Relaxed structures: AuLu on amorphous Al2O3

The learned potential PET-MAD made the oxide and the electrode by melting and quenching. DFT then relaxed the atoms toward forces of 0.1 eV/Å.

A periodic stack of oxide and electrode (Al58Au26Lu26O87), relaxed in r2SCAN:
197
Lattice="10.5 0 0 0 10.5 0 0 0 27.7908" pbc="T T T"
O 8.798 2.64 0.196
Al 1.48 3.175 0.259
O 0.747 6.96 0.26
O 8.999 5.996 0.384
O 6.396 6.873 0.43
O 3.244 2.619 0.515
Al 8.288 10.325 0.592
Al 4.656 1.478 0.651
O 8.792 8.55 0.655
O 0.143 4.167 0.92
O 0.919 1.544 1.134
Al 5.048 5.951 1.115
O 2.319 9.456 1.219
O 3.412 6.497 1.421
Al 7.355 7.918 1.457
Al 10.383 5.794 1.563
O 6.77 9.524 1.629
Al 8.926 2.506 1.966
O 8.405 0.811 2.085
O 5.593 1.466 2.16
O 7.606 3.545 2.584
O 5.665 5.228 2.564
Al 0.81 1.234 2.842
O 1.029 6.333 2.805
Al 2.086 9.578 2.873
Al 6.762 0.167 2.966
Al 2.71 6.627 3.017
O 9.282 5.594 3.136
O 7.276 7.171 3.051
Al 7.517 5.289 3.163
O 0.333 10.012 3.201
O 10.22 2.556 3.259
Al 6.236 2.654 3.322
O 2.453 0.751 3.454
O 2.673 8.215 3.802
O 3.219 5.319 4.058
Al 5.024 5.115 4.25
Al 10.493 6.254 4.25
O 5.89 9.528 4.225
O 7.023 1.407 4.322
O 4.965 3.317 4.307
Al 6.501 7.868 4.471
O 6.896 4.939 4.822
Al 10.469 3.231 4.925
O 5.141 6.802 4.94
Al 10.351 9.505 4.852
O 0.282 7.782 5.072
Al 2.337 0.944 5.25
O 0.641 4.885 5.199
O 8.764 10.097 5.217
O 1.288 2.266 5.41
O 8.844 3.052 5.571
Al 2.144 8.3 5.591
Al 8.215 1.298 5.739
Al 2.399 5.017 5.657
O 1.432 9.951 5.672
O 4.046 1.101 5.755
Al 5.047 10.103 5.755
O 7.547 7.811 5.882
Al 4.637 2.795 5.981
O 3.846 8.867 6.147
Al 7.487 4.014 6.228
O 2.603 6.689 6.292
O 3.568 4.058 6.468
Al 4.312 7.192 6.49
O 6.235 2.843 6.759
Al 7.985 9.367 6.883
O 6.334 10.172 6.925
Al 7.198 6.788 7.307
O 7.957 5.215 7.425
O 5.487 6.934 7.705
Au 9.193 0.705 8.19
O 7.719 8.122 8.34
Lu 6.483 1.352 8.501
Lu 1.361 0.297 9.313
Lu 8.869 4.557 9.391
Lu 5.752 8.284 9.55
Lu 9.249 8.68 9.741
Au 4.039 0.102 10.074
Lu 3.753 2.993 10.056
Au 0.664 2.844 10.249
Au 6.622 3.324 10.615
Lu 2.424 7.851 10.803
Au 4.737 5.997 10.874
Lu 9.002 1.226 11.088
Au 10.376 6.543 11.075
Au 2.093 5.014 11.185
Au 7.538 5.923 11.673
Au 7.37 9.328 11.684
Au 0.293 9.567 12.007
Lu 5.739 1.111 12.373
Lu 2.071 1.292 12.531
Lu 9.923 4.142 12.585
Au 4.078 3.669 12.749
Lu 5.302 7.617 13.117
Au 2.676 8.878 13.39
Lu 9.046 7.537 13.46
Au 8.373 1.998 13.804
Lu 6.654 4.305 13.809
Lu 2.085 5.929 13.884
Au 7.434 9.661 14.497
Au 0.759 2.704 14.749
Au 4.833 10.439 14.858
Au 4.624 5.824 15.314
Lu 3.842 2.833 15.351
Lu 10.104 10.267 15.402
Au 2.268 0.438 15.569
Au 0.324 7.315 15.729
Lu 3.119 8.285 16.093
Lu 9.62 4.53 16.185
Lu 6.943 1.293 16.389
Lu 6.453 7.763 16.538
Au 2.02 4.815 16.617
Au 6.732 4.385 16.75
Lu 1.522 2.164 17.699
Au 9.355 1.511 17.813
Au 8.748 6.892 17.787
Au 4.385 1.754 17.971
Lu 4.341 4.614 18.412
Lu 1.157 6.764 18.364
Au 5.848 9.983 18.471
Au 4.369 7.457 18.617
Lu 8.681 9.543 19.071
Lu 7.65 3.388 19.241
Al 6.957 6.529 19.551
O 1.411 6.322 20.395
O 7.837 5.128 20.497
O 6.272 2.515 20.716
O 4.115 4.554 20.674
O 9.515 8.036 20.68
O 6.731 7.666 21.016
Al 6.501 0.694 21.125
Al 2.996 5.872 21.127
O 7.934 10.129 21.09
Al 0.153 6.962 21.462
Al 5.265 3.632 21.695
Al 8.176 8.496 21.73
Al 5.223 8.303 21.821
O 5.031 10.102 21.837
O 3.773 7.278 21.951
Al 8.224 4.786 22.18
O 9.875 5.609 22.495
O 6.269 4.864 22.692
O 2.244 5.399 22.701
O 0.975 7.876 22.707
O 8.589 3.248 22.784
O 6.602 1.179 22.909
O 4.322 2.581 22.86
Al 4.773 0.748 23.198
O 5.991 7.891 23.42
O 8.669 8.037 23.358
Al 2.519 7.09 23.463
Al 0.741 5.087 23.636
O 2.753 0.883 23.793
Al 7.875 2.056 23.767
Al 5.701 6.147 23.776
Al 2.809 2.662 23.886
O 1.164 3.35 23.972
Al 10.342 7.859 24.207
O 3.04 8.66 24.352
O 4.1 6.321 24.513
O 0.267 9.618 24.61
O 9.346 1.488 24.729
O 1.038 6.51 24.693
Al 7.392 8.078 24.73
Al 2.001 10.048 24.672
O 5.084 0.617 24.986
O 6.958 2.61 25.195
Al 10.476 2.799 25.204
O 6.867 6.294 25.152
O 7.643 9.827 25.152
O 3.759 3.211 25.332
Al 5.262 2.306 25.374
Al 4.224 7.837 25.392
Al 9.313 10.319 25.406
O 9.23 7.787 25.735
O 9.821 4.279 25.758
O 5.737 8.49 25.952
Al 6.087 10.193 26.201
O 0.983 2.238 26.546
O 2.06 10.278 26.468
Al 6.543 5.762 26.783
O 3.278 7.767 26.903
Al 7.277 2.533 27.017
Al 3.84 3.804 27.037
O 7.402 4.334 27.115
O 9.742 10.491 27.147
O 5.406 2.559 27.179
O 7.151 0.698 27.27
O 2.318 4.706 27.31
O 4.893 5.197 27.304
Al 0.831 0.671 27.393
Al 9.191 4.35 27.385
Al 9.68 7.458 27.37
Al 3.179 9.431 27.56
O 4.617 10.432 27.576
Al 2.365 6.442 27.662

A periodic stack of oxide and electrode (Al58Au26Lu26O87), relaxed in r2SCAN:
197
Lattice="10.5 0 0 0 10.5 0 0 0 26.8732" pbc="T T T"
O 9.878 0.862 0.046
O 7.078 2.412 0.324
O 2.157 9.771 0.293
O 6.776 7.475 0.422
O 2.351 1.712 0.502
Al 2.14 7.862 0.556
O 4.04 7.941 0.772
Al 0.339 9.904 0.819
Al 8.24 1.157 0.878
Al 6.872 4.149 1.136
O 5.065 3.587 1.214
O 0.202 3.123 1.253
Al 1.387 4.568 1.293
O 2.281 6.246 1.353
O 0.622 8.248 1.583
Al 2.533 0.603 1.889
O 10.395 5.402 1.97
O 6.529 5.6 2.25
Al 7.155 7.239 2.189
O 0.832 0.351 2.397
O 7.948 3.707 2.435
O 8.608 0.765 2.503
Al 9.665 3.857 2.454
Al 4.434 8.307 2.457
Al 4.087 3.377 2.696
O 2.565 4.261 2.725
Al 10.433 7.019 2.662
O 3.594 9.801 2.804
O 6.14 8.556 2.865
O 3.548 1.726 2.985
Al 2.662 5.992 3.03
O 8.723 7.387 2.989
Al 10.035 1.067 3.449
O 4.078 6.872 3.509
O 10.097 2.838 3.838
Al 7.004 4.673 3.836
O 1.282 6.657 3.869
Al 4.109 0.476 4.07
O 5.021 3.902 4.115
O 5.872 0.524 4.498
O 8.955 5.257 4.474
Al 6.399 9.304 4.499
O 6.664 6.276 4.727
O 7.48 3.276 4.931
Al 8.431 6.933 4.981
O 9.929 0.412 5.106
Al 4.994 6.714 5.099
O 7.893 8.782 5.133
Al 9.201 3.668 5.157
O 5.023 8.521 5.33
O 3.156 0.155 5.495
Al 6.676 1.859 5.527
O 10.128 7.768 5.464
Al 1.157 6.886 5.627
Al 4.332 3.765 5.844
Al 9.426 9.351 5.796
O 2.727 3.005 6.234
O 4.3 5.51 6.221
O 2.618 7.677 6.247
Al 3.671 9.119 6.43
O 5.341 2.469 6.51
O 10.003 3.039 6.542
O 0.918 5.415 6.583
O 7.766 1.282 6.765
Al 9.687 1.227 6.873
Al 2.744 1.262 6.903
Al 1.172 3.59 7.12
O 9.558 9.957 7.423
O 1.027 1.406 7.452
Au 7.796 6.767 7.63
Lu 3.475 6.535 8.096
Lu 6.202 1.552 8.416
Lu 10.375 6.006 8.485
Au 3.838 10.241 8.584
Au 5.78 8.313 8.721
Au 8.317 4.045 9.053
Lu 8.7 9.177 9.203
Au 1.392 8.431 9.372
Au 1.856 4.333 9.534
Lu 1.28 0.954 9.607
Au 8.738 1.368 10.141
Au 5.515 3.919 10.056
Lu 7.212 6.221 10.419
Au 4.06 1.231 10.864
Lu 10.123 3.741 11.237
Lu 5.168 9.091 11.377
Lu 1.988 6.745 11.505
Au 9.634 7.807 11.592
Lu 3.354 3.76 11.897
Lu 6.585 2.035 11.979
Au 2.329 9.476 12.247
Au 5.083 6.323 12.335
Au 1.355 1.706 12.371
Lu 9.415 0.103 12.81
Au 7.59 4.558 12.894
Au 10.235 5.525 13.478
Lu 7.643 7.485 13.684
Au 6.559 10.136 13.691
Lu 3.83 0.957 13.862
Au 2.799 5.582 14.107
Lu 0.686 8.022 14.316
Lu 4.278 8.002 14.552
Au 7.744 2.216 14.679
Lu 1.126 3.346 14.718
Lu 5.244 3.977 14.699
Au 1.152 0.324 14.985
Lu 8.408 4.82 15.722
Au 8.979 9.394 15.764
Au 5.776 6.091 16.386
Lu 6.301 0.449 16.454
Lu 9.684 1.465 16.701
Au 3.493 0.996 16.813
Lu 2.684 5.984 16.883
Au 10.326 6.868 16.923
Au 4.267 8.608 17.261
Lu 1.422 9.32 17.425
Au 1.899 3.219 17.466
Lu 7.643 7.793 17.612
Au 7.658 2.98 17.834
Lu 4.849 3.296 18.15
Lu 10.146 4.519 18.585
Al 3.131 0.414 19.407
O 1.688 9.79 19.495
O 7.65 8.273 19.728
O 4.523 1.728 19.791
O 7.243 0.593 19.966
Al 8.568 2.053 20.125
O 4.583 4.173 20.194
O 9.719 0.639 20.259
O 9.991 3.367 20.354
O 4.401 9.849 20.448
Al 8.402 9.787 20.448
O 2.154 1.675 20.508
Al 5.64 0.637 20.636
Al 3.542 2.834 20.842
O 5.403 6.978 20.809
Al 7.226 6.976 20.835
Al 0.536 10.066 20.767
Al 0.964 2.846 21.106
O 9.864 8.773 21.126
O 7.159 5.157 21.237
Al 5.361 5.266 21.249
O 2.196 4.12 21.336
Al 4.301 8.305 21.309
O 2.689 7.932 21.772
O 8.128 2.421 21.966
O 7.951 9.94 22.212
O 5.843 1.179 22.281
Al 8.068 4.142 22.412
O 7.748 7.387 22.461
O 1.089 10.262 22.493
O 3.843 2.759 22.649
O 0.63 2.497 22.823
Al 3.104 4.36 22.821
Al 9.074 8.586 22.761
O 4.675 5.221 22.93
O 5.193 8.671 22.886
Al 7.588 0.982 23.013
Al 1.649 8.585 22.974
O 9.508 4.71 23.28
O 0.076 7.963 23.578
Al 0.485 0.96 23.674
Al 4.968 1.829 23.721
Al 6.673 8.075 23.717
Al 0.414 3.884 23.878
O 7.185 4.284 23.986
O 9.28 0.645 24.1
O 1.954 4.811 24.056
Al 4.135 9.366 24.113
O 3.87 0.574 24.421
O 2.586 8.78 24.411
O 6.538 1.009 24.544
Al 5.551 4.941 24.546
O 8.098 8.772 24.542
O 6.37 6.682 24.851
O 4.999 3.225 25.085
Al 8.689 4.521 25.052
O 1.373 1.309 25.155
Al 0.024 7.531 25.287
O 10.081 3.416 25.388
O 5.322 8.943 25.414
O 9.277 6.288 25.487
Al 8.928 10.115 25.539
Al 2.507 5.465 25.672
O 4.252 5.879 25.686
O 1.552 6.952 25.947
Al 6.062 10.496 25.917
Al 2.856 0.653 26.003
Al 7.689 6.643 26.078
O 10.146 8.994 26.194
Al 5.134 7.374 26.343
O 7.505 4.907 26.501
Al 0.723 2.395 26.581
O 1.892 4.121 26.559
Al 5.335 2.506 26.703
O 7.582 10.311 26.744
O 4.744 0.845 26.761

A periodic stack of oxide and electrode (Al58Au26Lu26O87), relaxed in r2SCAN:
197
Lattice="10.5 0 0 0 10.5 0 0 0 28.0708" pbc="T T T"
O 6.844 0.155 0.179
O 1.298 1.14 0.388
O 6.28 7.521 0.507
O 8.92 2.218 0.583
Al 7.069 5.968 0.62
Al 7.262 8.956 0.642
Al 10.011 7.192 0.766
Al 2.995 1.329 1.046
Al 10.49 1.908 1.338
O 5.568 5.079 1.284
Al 4.094 6.224 1.25
Al 2.479 8.809 1.47
Al 7.766 1.055 1.575
O 8.584 6.369 1.662
O 1.018 7.733 1.72
O 3.65 2.766 1.827
O 6.568 2.24 2.079
Al 5.339 3.433 2.174
O 2.797 5.341 2.222
O 3.788 7.803 2.249
O 2.737 10.439 2.233
O 7.585 9.655 2.262
O 9.524 0.849 2.417
O 0.839 3.063 2.384
Al 1.625 6.456 2.952
Al 2.766 3.594 3.149
O 0.093 5.685 3.253
Al 8.885 6.051 3.356
O 4.66 4.09 3.712
Al 0.048 3.868 3.801
Al 7.534 9.098 3.897
Al 2.522 0.288 3.976
Al 4.069 8.018 4.05
Al 9.826 0.725 4.099
O 8.672 4.45 4.146
O 3.025 1.943 4.263
O 8.457 7.509 4.315
O 2.252 7.326 4.371
O 5.935 8.544 4.357
O 1.72 4.249 4.496
O 0.842 10.338 4.552
O 8.277 0.061 4.833
O 10.247 2.31 4.758
O 3.619 9.634 4.751
Al 4.934 4.918 5.211
O 4.644 6.688 5.286
O 5.782 1.73 5.521
Al 4.123 2.116 5.685
Al 8.045 4.32 5.835
Al 7.308 1.174 6.038
Al 1.594 7.365 6.038
Al 5.864 7.832 5.997
Al 8.88 7.308 6.084
O 3.819 3.883 6.238
Al 2.076 4.334 6.205
O 6.39 4.798 6.183
O 10.419 8.137 6.159
Al 0.669 9.757 6.283
Al 10.161 2.228 6.55
O 8.385 2.645 6.457
O 9.078 5.613 6.529
Al 3.687 9.804 6.59
O 3.279 0.994 6.793
O 1.562 5.859 6.842
O 7.441 8.008 6.809
O 2.172 8.9 6.75
O 0.205 0.674 7.121
O 0.935 3.319 7.087
O 5.179 9.048 7.076
O 7.353 0.362 7.581
Al 6.848 9.237 8.154
Lu 10.311 5.049 8.309
Lu 5.539 4.667 8.368
Lu 2.024 1.562 8.575
Lu 7.576 1.603 9.434
Au 4.529 2.426 9.639
Au 4.079 6.761 9.76
Au 7.856 4.487 9.916
Au 1.066 7.066 9.96
Au 2.497 9.501 9.981
Au 10.247 2.753 10.068
Lu 2.398 4.498 10.504
Au 8.044 9.409 10.629
Lu 5.215 9.166 10.804
Lu 0.146 0.075 11.077
Lu 9.112 6.589 11.321
Au 6.479 2.801 11.804
Lu 5.596 5.593 11.836
Lu 3.839 1.726 12.278
Au 1.156 2.749 12.472
Lu 2.438 7.696 12.519
Au 8.937 3.93 12.801
Au 7.126 7.721 12.99
Lu 7.225 0.387 13.108
Au 3.135 4.742 13.172
Au 1.686 10.39 13.402
Au 4.559 9.616 13.511
Lu 0.466 5.41 14.12
Lu 9.884 8.68 14.124
Au 5.739 2.684 14.505
Au 4.575 6.833 14.478
Lu 10.427 2.238 14.989
Lu 7.468 5.179 15.011
Au 8.634 0.135 15.628
Lu 3.726 0.718 15.71
Lu 6.393 8.738 15.707
Lu 3.951 4.298 15.925
Lu 2.239 7.5 16.069
Au 1.03 10.202 16.211
Au 1.24 4.775 16.784
Lu 6.909 1.99 16.976
Au 8.994 4.015 17.189
Au 5.649 6.402 17.154
Lu 9.21 7.02 17.209
Au 2.314 2.159 17.709
Au 5.297 10.211 17.883
Lu 10.078 1.212 18.234
Au 8.052 9.567 18.207
Au 4.745 3.129 18.658
Au 1.145 7.388 18.653
Lu 2.588 9.903 18.671
Lu 3.383 5.69 18.915
Lu 6.966 4.893 19.156
O 9.67 1.084 20.317
Al 8.767 9.856 20.557
O 2.705 9.533 20.91
O 7.286 3.387 21.02
O 3.463 6.408 21.006
O 7.054 5.898 21.145
O 4.867 1.182 21.2
Al 8.473 2.044 21.164
O 10.386 9.223 21.198
Al 5.529 2.918 21.272
O 5.424 8.66 21.32
O 7.556 0.519 21.425
Al 3.683 8.147 21.525
O 1.568 1.614 21.569
O 3.754 3.47 21.563
Al 1.213 10.285 21.591
O 8.203 8.413 21.733
Al 3.318 1.768 21.832
Al 6.722 7.495 21.818
Al 5.936 10.373 21.755
O 9.454 3.245 22.109
Al 3.223 5.04 22.145
Al 9.816 7.764 22.052
Al 8.125 4.728 22.161
Al 0.668 2.971 22.404
O 9.47 5.983 22.353
O 1.482 4.633 22.491
O 5.769 2.821 23.149
O 0.649 7.508 23.287
O 3.438 7.965 23.281
O 1.299 10.058 23.331
Al 0.402 5.759 23.391
O 3.419 1.309 23.538
O 4.259 5.363 23.507
O 5.779 10.417 23.482
O 6.342 7.419 23.576
O 7.385 4.831 23.795
O 0.854 2.384 24.047
Al 5.082 1.517 24.229
Al 1.918 8.501 24.153
Al 5.537 4.263 24.32
Al 4.68 6.955 24.331
Al 1.949 0.833 24.389
Al 7.248 6.353 24.744
O 0.335 5.095 24.995
Al 6.003 9.531 25.021
O 4.548 3.034 25.28
O 5.714 5.767 25.422
O 2.441 9.753 25.45
Al 0.775 3.342 25.566
O 8.774 6.846 25.569
O 2.253 7.204 25.552
O 4.785 8.307 25.587
O 7.555 9.201 25.642
O 5.394 0.543 25.739
O 1.896 1.643 26.05
Al 9.036 8.666 26.277
Al 9.568 5.412 26.378
O 10.461 9.673 26.359
Al 3.338 2.726 26.479
O 9.758 3.54 26.459
O 2.199 4.138 26.543
Al 3.292 8.335 26.536
Al 1.96 5.93 26.793
O 6.777 2.654 26.927
Al 1.416 10.462 26.921
Al 5.856 1.261 27.25
Al 8.278 3.252 27.396
O 8.082 5.061 27.515
O 0.275 6.191 27.523
O 4.079 1.629 27.714
O 3.275 6.703 27.792
O 2.595 9.34 27.875
O 8.885 8.355 28.066

A periodic stack of oxide and electrode (Al58Au26Lu26O87), relaxed in r2SCAN:
197
Lattice="10.5 0 0 0 10.5 0 0 0 27.2027" pbc="T T T"
O 7.99 0.63 0.236
Al 4.594 5.377 0.324
O 5.664 6.771 0.32
Al 7.544 7.178 0.456
Al 5.126 8.496 0.519
O 5.048 3.641 0.655
O 2.998 5.647 1.035
O 6.824 8.864 0.968
O 3.482 8.786 1.109
Al 2.687 0.007 1.242
O 4.328 0.973 1.234
Al 6.708 3.538 1.346
Al 0.534 2.442 1.363
O 1.109 4.064 1.377
O 0.702 6.724 1.616
Al 2.07 7.865 1.782
Al 8.297 0.965 1.91
O 1.961 1.54 2.008
O 8.344 7.212 2.111
O 1.308 9.473 2.148
O 6.863 2.003 2.269
O 6.721 4.94 2.3
O 9.681 2.003 2.51
Al 1.832 5.331 2.5
O 8.79 9.913 2.519
Al 5.389 1.071 2.651
Al 9.891 6.591 2.806
Al 7.364 8.731 2.777
O 6.024 10.057 3.103
Al 10.354 9.465 3.238
O 2.614 7.053 3.251
Al 2.717 2.452 3.38
O 3.011 4.208 3.41
O 5.932 7.634 3.369
Al 6.513 6.011 3.631
O 0.335 5.3 3.716
O 4.333 1.816 3.841
O 10.048 7.902 3.986
Al 10.147 1.795 4.223
O 1.324 2.26 4.452
O 10.346 0.079 4.582
O 7.625 8.851 4.748
Al 5.821 9.138 4.672
O 7.882 6.169 4.816
Al 2.882 7.445 4.919
Al 3.789 4.634 5.011
O 5.478 5.219 4.956
Al 8.831 7.672 5.392
O 4.203 8.618 5.35
O 8.884 1.935 5.54
Al 0.756 5.233 5.451
O 2.518 5.794 5.532
O 5.819 0.259 5.581
Al 4.609 1.705 5.724
O 3.457 3.174 5.907
O 3.091 0.799 6.036
O 1.822 8.43 5.964
Al 1.86 2.242 6.223
Al 6.904 5.502 6.223
Al 9.8 0.079 6.306
Al 7.196 1.141 6.259
O 0.526 3.7 6.326
O 10.238 6.41 6.32
Al 3.101 9.616 6.435
O 9.726 8.814 6.637
O 6.032 2.399 6.714
O 8.103 4.26 6.844
O 0.626 1.062 7.032
Al 9.459 3.024 7.019
Al 0.639 7.786 7.184
O 8.256 0.213 7.261
O 2.961 9.668 8.158
Lu 9.261 5.62 8.304
Au 6.716 6.778 8.347
Au 4.069 5.308 8.517
Lu 6.438 3.514 8.555
Lu 8.537 9.061 8.694
Lu 1.504 0.588 9.038
Lu 3.254 7.988 9.364
Au 3.626 2.632 9.479
Au 9.645 3.017 9.562
Au 0.436 7.493 9.648
Lu 1.703 4.645 10.151
Au 6.561 8.464 10.697
Lu 5.311 5.895 10.943
Au 9.033 0.224 11.026
Au 7.643 4.09 11.279
Lu 8.708 6.73 11.436
Au 2.634 0.893 11.629
Au 2.531 6.713 11.91
Lu 5.063 2.609 12.087
Lu 0.739 9.142 12.096
Lu 10.481 2.321 12.402
Lu 4.325 9.104 12.414
Au 7.744 2.01 13.203
Au 2.498 3.414 13.297
Au 6.325 7.177 13.396
Lu 7.86 9.673 13.465
Lu 0.775 5.546 14.04
Au 5.364 0.576 14.222
Lu 4.056 5.753 14.188
Au 8.999 7.075 14.205
Lu 7.459 4.62 14.312
Lu 2.442 0.699 14.515
Au 2.667 8.318 14.495
Au 10.033 0.682 14.715
Au 4.934 3.219 15.089
Lu 0.222 8.651 15.621
Au 9.819 3.231 15.864
Lu 5.265 8.743 15.908
Lu 7.192 1.713 16.222
Au 7.135 6.641 16.343
Lu 2.139 3.433 16.393
Au 2.288 6.21 16.568
Au 8.182 9.431 16.664
Lu 9.72 5.759 17.147
Lu 5.046 5.087 17.415
Au 4.472 2.371 17.737
Lu 10.262 0.703 17.756
Au 1.106 8.405 18.136
Lu 3.171 10.43 18.185
Au 5.992 10.451 18.159
Au 4.026 7.663 18.343
Lu 7.015 7.836 18.922
O 9.166 5.968 19.235
O 10.373 0.759 19.987
Al 3.375 2.383 20.01
Al 10.148 7.446 20.01
O 2.733 0.665 20.141
Al 8.767 4.744 20.419
O 7.68 1.855 20.605
O 8.543 8.158 20.575
Al 1.222 10.277 20.602
O 9.998 3.488 20.698
O 7.039 4.477 20.741
Al 9.342 1.802 20.927
O 0.867 8.568 20.918
O 4.716 2.925 21.136
O 2.401 3.553 21.091
O 0.636 6.142 21.076
Al 6.46 2.835 21.278
O 6.078 7.381 21.26
Al 0.905 4.386 21.383
Al 1.828 7.331 21.866
Al 7.451 8.47 21.926
O 8.776 5.592 21.991
Al 6.99 5.864 22.008
Al 3.848 4.27 22.055
O 3.135 5.977 22.083
O 3.361 8.418 22.05
O 1.521 0.161 22.397
Al 4.569 7.082 22.37
O 5.423 5.268 22.607
O 7.155 9.973 22.595
O 9.392 1.304 22.686
Al 3.033 9.87 22.954
O 6.484 2.234 23.068
O 0.54 4.581 23.099
Al 10.049 6.126 23.128
O 7.56 7.254 23.226
Al 7.698 0.902 23.327
O 0.75 7.504 23.41
Al 0.387 0.892 23.527
O 4.152 0.52 23.619
O 4.074 3.639 23.756
Al 4.907 2.091 23.944
O 4.989 7.089 24.173
O 1.017 2.27 24.475
Al 4.843 5.201 24.498
Al 0.168 3.854 24.646
O 2.787 9.189 24.592
O 9.38 5.741 24.728
Al 6.708 7.141 24.731
Al 1.09 8.666 24.854
O 0.431 10.364 24.942
O 7.79 0.659 25.095
O 9.048 3.231 25.087
O 6.594 5.332 25.162
Al 3.95 10.384 25.426
O 4.811 1.619 25.672
Al 8.126 4.643 25.812
O 7.539 8.123 25.949
Al 1.295 1.36 26.005
O 0.82 4.866 25.996
O 3.822 5.102 25.965
Al 10.238 6.3 26.237
O 0.574 7.781 26.221
Al 8.585 1.898 26.275
O 5.302 9.56 26.262
Al 7.162 9.884 26.395
O 2.562 0.26 26.648
O 2.494 2.763 26.754
O 10.39 1.798 27.038
Al 2.188 4.505 27.018
O 7.709 3.331 27.101
O 8.672 5.896 27.059
Al 4.146 2.253 27.152
